Relaxed surfaces of CoNi2Si6 (P-3m1)

Miller indices refer to the conventional cell with roughly a = 3.8 Å, c = 9.3 Å. A slab's termination, or an adsorbate's site, needn't be the most stable one. Unless it was free, the lattice is the bulk crystal's, which may come from another functional.

A (0001) slab (2 Co, 4 Ni and 12 Si atoms), relaxed in r2SCAN:
18
Lattice="3.7803 0 0 -1.8901 3.2738 0 0 0 30.9375" pbc="T T F"
Si 1.89 1.091 7.12
Ni 0 2.183 7.775
Si 0 0 8.559
Si 0 2.183 10.115
Co 0 0 10.858
Si 1.89 1.091 11.566
Si 0 0 13.115
Ni 1.89 1.091 13.945
Si 0 2.183 14.674
Si 1.89 1.091 16.263
Ni 0 2.183 16.992
Si 0 0 17.822
Si 0 2.183 19.372
Co 0 0 20.079
Si 1.89 1.091 20.822
Si 0 0 22.378
Ni 1.89 1.091 23.163
Si 0 2.183 23.817

A (10-11) slab (4 Co, 8 Ni and 24 Si atoms), relaxed in r2SCAN:
36
Lattice="3.7803 0 0 1.8901 9.8063 0 0 0 24.8515" pbc="T T F"
Si 1.891 3.243 7.075
Si 3.781 6.568 7.119
Si 1.891 9.741 7.12
Ni 3.78 2.16 7.773
Ni 1.891 5.419 7.781
Co 3.781 8.708 7.779
Si 1.889 1.05 8.518
Si 3.78 4.345 8.526
Si 1.89 7.625 8.555
Si 3.78 2.156 10.069
Si 1.891 5.475 10.102
Si 3.78 8.667 10.056
Ni 1.889 1.087 10.869
Ni 3.781 4.334 10.865
Co 1.89 7.617 10.87
Si 1.889 9.751 11.649
Si 1.89 3.269 11.675
Si 3.78 6.564 11.68
Si 1.89 1.073 13.176
Si 3.781 4.397 13.203
Si 1.891 7.584 13.171
Ni 3.78 0.007 13.986
Ni 1.891 3.255 13.982
Co 3.781 6.531 13.982
Si 3.78 8.672 14.749
Si 3.781 2.186 14.782
Si 1.89 5.481 14.796
Si 1.891 3.291 16.334
Si 3.781 6.522 16.296
Si 1.89 9.803 16.325
Ni 3.78 2.181 17.078
Co 1.89 5.44 17.073
Ni 3.78 8.729 17.07
Si 3.78 4.407 17.732
Si 1.889 7.58 17.732
Si 1.89 1.099 17.776

A (10-12) slab (4 Co, 8 Ni and 24 Si atoms), relaxed in r2SCAN:
36
Lattice="3.7803 0 0 0 11.3277 0 0 0 24.6504" pbc="T T F"
Si 0 5.575 7.165
Ni 1.89 4.281 7.526
Si 0 3.011 7.92
Si 1.89 8.702 7.956
Co 0 7.51 8.333
Si 0 0.67 8.683
Si 1.89 6.258 8.749
Ni 1.89 10.729 9.135
Si 0 9.43 9.563
Si 1.89 3.731 9.708
Ni 0 2.469 10.227
Si 0 6.876 10.508
Si 1.89 1.209 10.557
Co 1.89 5.638 10.96
Si 1.89 10.073 11.358
Si 0 4.424 11.472
Ni 0 8.841 11.847
Si 1.89 7.523 12.227
Si 0 1.886 12.423
Ni 1.89 0.568 12.804
Si 1.89 4.985 13.179
Si 0 10.664 13.292
Co 0 3.771 13.69
Si 1.89 2.533 14.142
Si 0 8.2 14.093
Ni 1.89 6.94 14.423
Si 0 5.678 14.942
Si 1.89 11.306 15.087
Ni 0 10.007 15.515
Si 0 3.151 15.901
Si 1.89 8.739 15.968
Co 1.89 1.899 16.317
Si 0 0.706 16.694
Si 1.89 6.398 16.731
Ni 0 5.128 17.125
Si 1.89 3.834 17.485

A (10-13) slab (5 Co, 10 Ni and 30 Si atoms), relaxed in r2SCAN:
45
Lattice="3.7803 0 0 1.8901 13.4873 0 0 0 26.2906" pbc="T T F"
Si 3.78 4.693 7.157
Ni 1.89 3.381 7.258
Si 3.78 2.118 7.476
Si 1.89 7.565 8.559
Co 3.78 6.345 8.697
Si 1.89 5.022 8.857
Si 1.89 2.289 9.243
Ni 3.78 0.915 9.423
Si 3.78 13.079 9.59
Si 3.78 10.644 9.895
Ni 1.89 9.318 10.114
Si 3.78 7.964 10.282
Si 3.78 5.233 10.673
Co 1.89 3.909 10.874
Si 3.78 2.612 11.086
Si 1.889 13.455 11.51
Si 1.889 10.818 11.846
Ni 3.779 12.117 11.757
Si 1.891 8.209 12.143
Ni 3.781 6.896 12.385
Si 1.89 5.52 12.489
Si 1.89 2.854 12.917
Co 3.78 1.567 13.145
Si 1.89 0.28 13.374
Si 3.78 11.102 13.801
Ni 1.89 9.726 13.906
Si 3.78 8.412 14.148
Si 3.781 5.803 14.444
Ni 1.891 4.505 14.534
Si 3.781 3.166 14.781
Si 3.781 0.523 15.204
Co 3.781 12.712 15.416
Si 1.89 11.389 15.617
Si 1.891 8.658 16.009
Ni 3.781 7.303 16.177
Si 1.89 5.977 16.396
Si 1.89 3.543 16.7
Ni 3.781 2.219 16.867
Si 1.891 0.846 17.047
Si 3.78 11.6 17.433
Co 1.89 10.277 17.594
Si 3.78 9.056 17.732
Si 3.781 1.016 18.815
Ni 3.78 13.24 19.032
Si 1.89 11.929 19.133
